Relaxed crystal structures

Na6HgO3 (R-3m), relaxed in r2SCAN:
{"group": "R-3m", "cell": {"a": 3.784, "c": 39.533}, "sites": [["O", "3a", 0, 0, 0], ["Hg", "3b", 0, 0, 0.5], ["O", "6c", 0, 0, 0.4147], ["Na", "6c", 0, 0, 0.354], ["Na", "6c", 0, 0, 0.0613], ["Na", "6c", 0, 0, 0.2301]]}

Na3AuO2 (C2/m), relaxed in r2SCAN:
{"group": "C2/m", "cell": {"a": 14.845, "b": 4.487, "c": 6.922, "beta": 108.84}, "sites": [["Au", "4i", 0.1481, 0, 0.0026], ["O", "4i", 0.2005, 0, 0.3082], ["O", "4i", 0.8974, 0, 0.3068], ["Na", "4i", 0.0541, 0, 0.3443], ["Na", "4i", 0.743, 0, 0.341], ["Na", "4i", 0.3524, 0, 0.2646]]}

Na4HgO3 (C2/m), relaxed in r2SCAN:
{"group": "I2/m", "cell": {"a": 7.655, "b": 4.77, "c": 7.249, "beta": 89.45}, "sites": [["Hg", "2a", 0, 0, 0], ["O", "2b", 0, 0.5, 0], ["O", "4i", 0.2825, 0, 0.0648], ["Na", "4i", 0.7638, 0, 0.6153], ["Na", "4i", 0.4403, 0, 0.8047]]}

Na4PdO3 (P-1), relaxed in r2SCAN:
{"group": "P-1", "cell": {"a": 5.665, "b": 6.583, "c": 7.05, "alpha": 98.09, "beta": 75.95, "gamma": 68.47}, "sites": [["Pd", "2i", 0.9194, 0.1995, 0.1818], ["O", "2i", 0.8146, 0.1385, 0.9243], ["O", "2i", 0.6446, 0.5303, 0.2621], ["O", "2i", 1.0553, 0.2318, 0.4247], ["Na", "1e", 0.5, 0.5, 0], ["Na", "1d", 0.5, 0, 0], ["Na", "2i", 0.2685, 0.8603, 0.3814], ["Na", "2i", 0.6903, 0.5731, 0.5703], ["Na", "2i", 0.0836, 0.294, 0.7619]]}

Na4SnO3 (P-1), relaxed in r2SCAN:
{"group": "P-1", "cell": {"a": 5.683, "b": 9.446, "c": 5.678, "alpha": 98.48, "beta": 108.34, "gamma": 71.52}, "sites": [["Sn", "2i", 0.1201, 0.7668, 0.0183], ["O", "2i", 0.4167, 0.6177, 0.2468], ["O", "2i", 0.964, 0.6182, 0.7711], ["O", "2i", 0.8559, 0.8257, 0.2204], ["Na", "2i", 0.7186, 0.5829, 0.0075], ["Na", "2i", 0.2201, 0.5624, 0.4976], ["Na", "2i", 0.6763, 0.7549, 0.4619], ["Na", "1d", 0.5, 0, 0], ["Na", "1b", 0, 0, 0.5]]}

Na4GeO3 (Cc), relaxed in r2SCAN:
{"group": "Cc", "cell": {"a": 5.614, "b": 16.039, "c": 5.708, "beta": 110.45}, "sites": [["Ge", "4a", 0.97, 0.14, 0.03], ["O", "4a", 0.2121, 0.0675, 0.2282], ["O", "4a", 0.7523, 0.0708, 0.7946], ["O", "4a", 0.78, 0.1577, 0.233], ["Na", "4a", 0.5005, 0.0342, 0.0314], ["Na", "4a", 0.9828, 0.0457, 0.5028], ["Na", "4a", 0.5249, 0.1508, 0.4703], ["Na", "4a", 0.4652, 0.2417, 0.007]]}

Na5BiO4 (Cm), relaxed in r2SCAN:
{"group": "Cm", "cell": {"a": 11.141, "b": 4.678, "c": 6.758, "beta": 112.74}, "sites": [["Bi", "2a", 0, 0, 0], ["O", "2a", 0.5016, 0, 0.0088], ["O", "2a", 0.1377, 0, 0.8249], ["O", "2a", 0.8518, 0, 0.1814], ["O", "2a", 0.8374, 0, 0.6979], ["Na", "2a", 0.6734, 0, 0.8632], ["Na", "2a", 0.3327, 0, 0.1272], ["Na", "2a", 0.3068, 0, 0.7159], ["Na", "2a", 0.695, 0, 0.3186], ["Na", "2a", -0.0251, 0, 0.5202]]}
